Relaxed point defects in AlGa3As4 (P-43m)

Each is one defect in a periodic cell, named by the atoms that it adds and removes. Nearby atoms may have rearranged, and its site needn't be the most stable one. Unless it was free, the lattice is the bulk crystal's, which may come from another functional.

As in place of one Al atom (Al11As49Ga36, charge +2), relaxed in r2SCAN:
96
Lattice="5.6702 11.3404 5.6702 5.6702 5.6702 -11.3404 -5.6702 11.3404 -5.6702" pbc="T T T"
Ga 0.066 14.151 -14.152
As 1.423 15.592 -12.733
Ga 2.812 8.53 -11.284
Al 0.002 11.342 -11.334
Ga -2.818 14.193 -11.349
Ga 2.851 14.167 -11.32
Al 0.008 17.014 -11.322
Ga 2.833 19.837 -11.335
As 4.247 9.95 -9.918
As 1.412 12.761 -9.926
As -1.413 15.601 -9.922
As 4.254 15.605 -9.921
As 1.418 18.434 -9.918
As 4.248 21.262 -9.922
Ga 2.815 5.737 -8.486
Ga -0.009 8.523 -8.488
Ga 5.613 8.527 -8.481
Ga -2.816 11.407 -8.525
Ga 2.826 11.36 -8.489
Ga 0.018 14.193 -8.509
Ga 5.65 14.162 -8.514
Ga 2.833 17.012 -8.5
Ga 5.663 19.841 -8.5
Ga 2.838 22.68 -8.509
As 4.254 7.094 -7.061
As 1.419 9.931 -7.084
As 7.092 9.912 -7.097
As -1.39 12.764 -7.088
As 4.257 12.759 -7.078
As 1.416 15.609 -7.078
As 7.059 15.594 -7.092
As 4.249 18.433 -7.085
As 1.419 21.267 -7.097
As 7.089 21.259 -7.09
As 4.256 24.109 -7.101
Al 0.006 5.672 -5.668
Ga 2.832 8.523 -5.653
Al 0.018 11.344 -5.662
Al 5.679 11.34 -5.677
Ga -2.811 14.197 -5.728
Ga 2.831 14.177 -5.674
Ga 8.483 14.154 -5.731
Al -0.007 17.01 -5.661
Al 5.648 17.008 -5.668
Ga 2.829 19.848 -5.674
Ga -2.811 8.481 -5.604
As 1.416 7.091 -4.259
As 4.263 9.939 -4.255
As 1.423 12.763 -4.253
As 7.098 12.772 -4.257
As 4.243 15.596 -4.252
As 7.056 18.437 -4.255
As -1.391 9.922 -4.248
As -4.234 12.776 -4.235
As -1.426 15.582 -4.249
As 9.91 15.581 -4.24
As 1.414 18.442 -4.243
As 4.235 21.271 -4.246
Ga 0.056 2.859 -2.858
Ga -0.061 19.824 -2.856
Ga -2.818 5.663 -2.818
Ga 2.851 5.69 -2.845
Ga 0.021 8.497 -2.819
Ga 5.667 8.507 -2.839
Ga -2.809 11.28 -2.809
Ga 2.841 11.341 -2.837
Ga 0.006 14.167 -2.837
Ga 5.667 14.178 -2.841
Ga 2.83 17.01 -2.832
As 1.423 4.28 -1.424
As -1.411 7.092 -1.411
As 4.263 7.089 -1.414
As 1.421 9.935 -1.416
As -1.422 12.762 -1.423
As 4.256 12.762 -1.422
As 1.418 15.592 -1.422
As 7.095 15.601 -1.436
As -1.42 18.403 -1.42
As 4.24 18.438 -1.415
As 1.431 21.251 -1.431
As 0.001 0.004 0.001
Al 0.003 5.68 0.003
Ga 2.827 8.492 -0.019
Al 0.001 11.333 0.001
Al 5.672 11.339 -0.021
Ga 2.84 14.171 -0.007
Al -0.002 16.985 -0.001
As 1.414 7.094 1.413
As 4.249 9.924 1.389
As 1.422 12.768 1.421
As 7.086 12.767 1.386
As 4.251 15.59 1.419
As 1.418 18.4 1.417
Ga 2.82 5.659 2.82
Ga 2.808 11.279 2.809
As 4.228 12.779 4.228

As in place of one Ga atom (Al12As49Ga35, charge +2), relaxed in r2SCAN:
96
Lattice="5.6702 11.3404 5.6702 5.6702 5.6702 -11.3404 -5.6702 11.3404 -5.6702" pbc="T T T"
Ga 2.857 16.989 -14.108
As 1.414 15.571 -12.757
As 4.245 24.089 -12.751
As 4.251 12.751 -12.748
Ga 2.849 14.171 -11.323
Al 0.055 16.992 -11.321
Ga 2.868 19.787 -11.308
As 4.22 9.943 -9.944
As 1.418 12.754 -9.926
As -1.424 15.612 -9.941
As 4.255 15.602 -9.92
As 1.417 18.429 -9.904
As 4.245 21.272 -9.927
As 5.669 8.513 -8.504
Ga 0.001 14.184 -8.503
Ga 5.673 14.191 -8.501
Ga 2.845 17.007 -8.489
Ga 5.672 19.834 -8.506
Ga 0.004 19.851 -8.485
Ga 2.833 22.677 -8.497
Ga 5.668 25.489 -8.508
Ga 2.807 11.37 -8.446
As 4.239 7.079 -7.079
As 1.384 9.935 -7.085
As 7.11 9.938 -7.072
As -1.431 12.767 -7.081
As 4.254 12.778 -7.081
As 1.416 15.599 -7.087
As 7.087 15.602 -7.087
As 4.254 18.435 -7.084
As 1.419 21.271 -7.082
As 7.09 21.276 -7.086
As 4.253 24.094 -7.082
Al 0.002 5.674 -5.678
Ga -2.84 8.502 -5.663
Al -0.016 11.356 -5.652
Ga -2.813 14.234 -5.688
Ga 2.826 14.186 -5.657
Ga 8.49 14.165 -5.682
Al 0.019 17.025 -5.669
Al 5.651 16.997 -5.678
Al 11.286 16.988 -5.688
Ga 2.833 19.846 -5.667
Ga 8.47 19.786 -5.701
Al 5.667 22.675 -5.663
Ga 2.81 8.57 -5.648
Al 5.622 11.354 -5.65
As 1.423 7.096 -4.27
As -4.245 12.747 -4.261
As 7.09 12.744 -4.267
As 1.413 12.762 -4.252
As -1.393 15.601 -4.255
As 9.917 15.574 -4.256
As 7.056 18.427 -4.261
As 4.245 21.273 -4.252
As -1.434 9.935 -4.247
As 4.25 9.931 -4.232
As 4.248 15.597 -4.249
As 1.415 18.445 -4.243
Ga 8.478 16.989 -2.894
Ga 2.849 5.689 -2.838
Ga 0.007 8.507 -2.825
Ga 2.834 11.361 -2.819
Ga 0.022 14.181 -2.825
Ga 5.672 14.172 -2.847
Ga 2.835 17.018 -2.834
Ga 5.644 19.845 -2.836
Ga -0.008 19.852 -2.825
Ga 2.827 22.688 -2.837
As 1.418 4.26 -1.44
As 4.26 7.091 -1.411
As 1.422 9.929 -1.419
As -1.388 12.754 -1.408
As 4.265 12.77 -1.414
As 1.425 15.603 -1.414
As 7.096 15.604 -1.421
As 4.249 18.433 -1.411
As 1.42 21.28 -1.403
Al 0.048 5.687 -0.018
Ga 2.849 8.517 -0.005
Al 0.021 11.33 0.015
Al 5.669 11.342 0
Ga 2.842 14.179 0
Ga 8.506 14.172 -0.005
Al 0 17.001 -0.003
As 1.415 7.109 1.412
As 4.256 9.929 1.418
As 1.422 12.765 1.417
As 7.086 12.762 1.408
As 4.254 15.606 1.411
As 1.413 18.424 1.41
Ga 2.861 5.696 2.78
Ga 2.83 11.333 2.825
Ga 5.671 14.177 2.812
Ga 2.837 17.01 2.829
As 4.255 12.761 4.234

Ga in place of one As atom (Al12As47Ga37, charge -2), relaxed in r2SCAN:
96
Lattice="5.6702 11.3404 5.6702 5.6702 5.6702 -11.3404 -5.6702 11.3404 -5.6702" pbc="T T T"
Ga 0 14.198 -14.173
Ga 2.76 17.08 -14.249
As 1.436 15.597 -12.759
Ga 2.817 14.168 -11.354
Al -0.008 17.001 -11.366
Ga 2.833 19.85 -11.368
Ga 2.866 8.509 -11.338
Al 0.01 11.339 -11.346
Ga -2.835 14.172 -11.336
As 4.249 9.934 -9.898
As 1.414 12.762 -9.939
As -1.416 15.601 -9.929
As 4.254 15.588 -9.94
As 1.409 18.431 -9.94
As 4.248 21.271 -9.93
Ga 5.732 8.438 -8.561
Ga 2.86 5.674 -8.499
Ga 0.007 8.501 -8.509
Ga -2.823 11.344 -8.486
Ga 2.818 11.338 -8.529
Ga -0.007 14.156 -8.526
Ga 5.661 14.164 -8.508
Ga 2.838 17.012 -8.522
Ga 5.679 19.85 -8.516
Ga 2.834 22.687 -8.508
As 4.245 7.111 -7.073
As 1.413 9.929 -7.089
As 7.062 9.94 -7.082
As 4.24 12.748 -7.086
As -1.4 12.779 -7.096
As 1.412 15.595 -7.115
As 7.085 15.589 -7.098
As 4.265 18.427 -7.097
As 1.417 21.267 -7.091
As 7.093 21.264 -7.093
As 4.257 24.096 -7.089
Al -0.001 5.668 -5.665
Ga -2.828 8.527 -5.673
Ga 2.815 8.486 -5.676
Al -5.65 11.338 -5.655
Al -0.023 11.33 -5.679
Al 5.665 11.331 -5.666
Ga 2.826 14.177 -5.678
Ga 8.49 14.157 -5.66
Al 0.006 17.001 -5.677
Al 5.681 17.007 -5.673
Ga 2.851 19.85 -5.674
Ga -2.89 14.109 -5.612
As 1.404 7.092 -4.259
As 4.229 9.926 -4.259
Ga -4.29 12.743 -4.293
As 1.402 12.761 -4.264
As -1.41 15.611 -4.281
As 4.253 15.597 -4.257
As 9.899 15.577 -4.276
As 1.425 18.424 -4.289
As 7.094 18.427 -4.262
As 4.261 21.273 -4.259
As -1.418 9.927 -4.236
As 7.055 12.753 -4.248
Ga 2.813 5.668 -2.853
Ga -0.012 8.499 -2.855
Ga 0.015 19.829 -2.852
Ga 0.006 2.839 -2.809
Ga -2.834 5.68 -2.837
Ga 5.664 8.506 -2.846
Ga 2.819 11.342 -2.834
Ga -0.028 14.18 -2.838
Ga 5.67 14.18 -2.823
Ga -2.835 16.988 -2.836
Ga 2.834 17.018 -2.84
As 1.443 4.266 -1.423
As -1.409 7.087 -1.412
As 4.257 7.078 -1.432
As 1.403 9.918 -1.419
As -1.419 12.744 -1.421
As 4.248 12.757 -1.411
As 1.414 15.6 -1.426
As 7.087 15.603 -1.414
As -1.421 18.427 -1.425
As 4.256 18.425 -1.418
As 1.401 21.248 -1.445
Al -0.007 5.641 -0.007
Ga 2.835 8.494 -0.01
Al 5.67 11.336 0.007
Al -0.011 11.354 -0.013
Ga 2.828 14.179 0.004
Al 0.001 17.017 -0.002
As 1.408 7.081 1.406
As 4.246 9.919 1.412
As 1.407 12.749 1.403
As 7.083 12.756 1.418
As 4.252 15.593 1.418
As 1.414 18.438 1.409
Ga 2.837 11.358 2.833
As 4.253 12.738 4.249
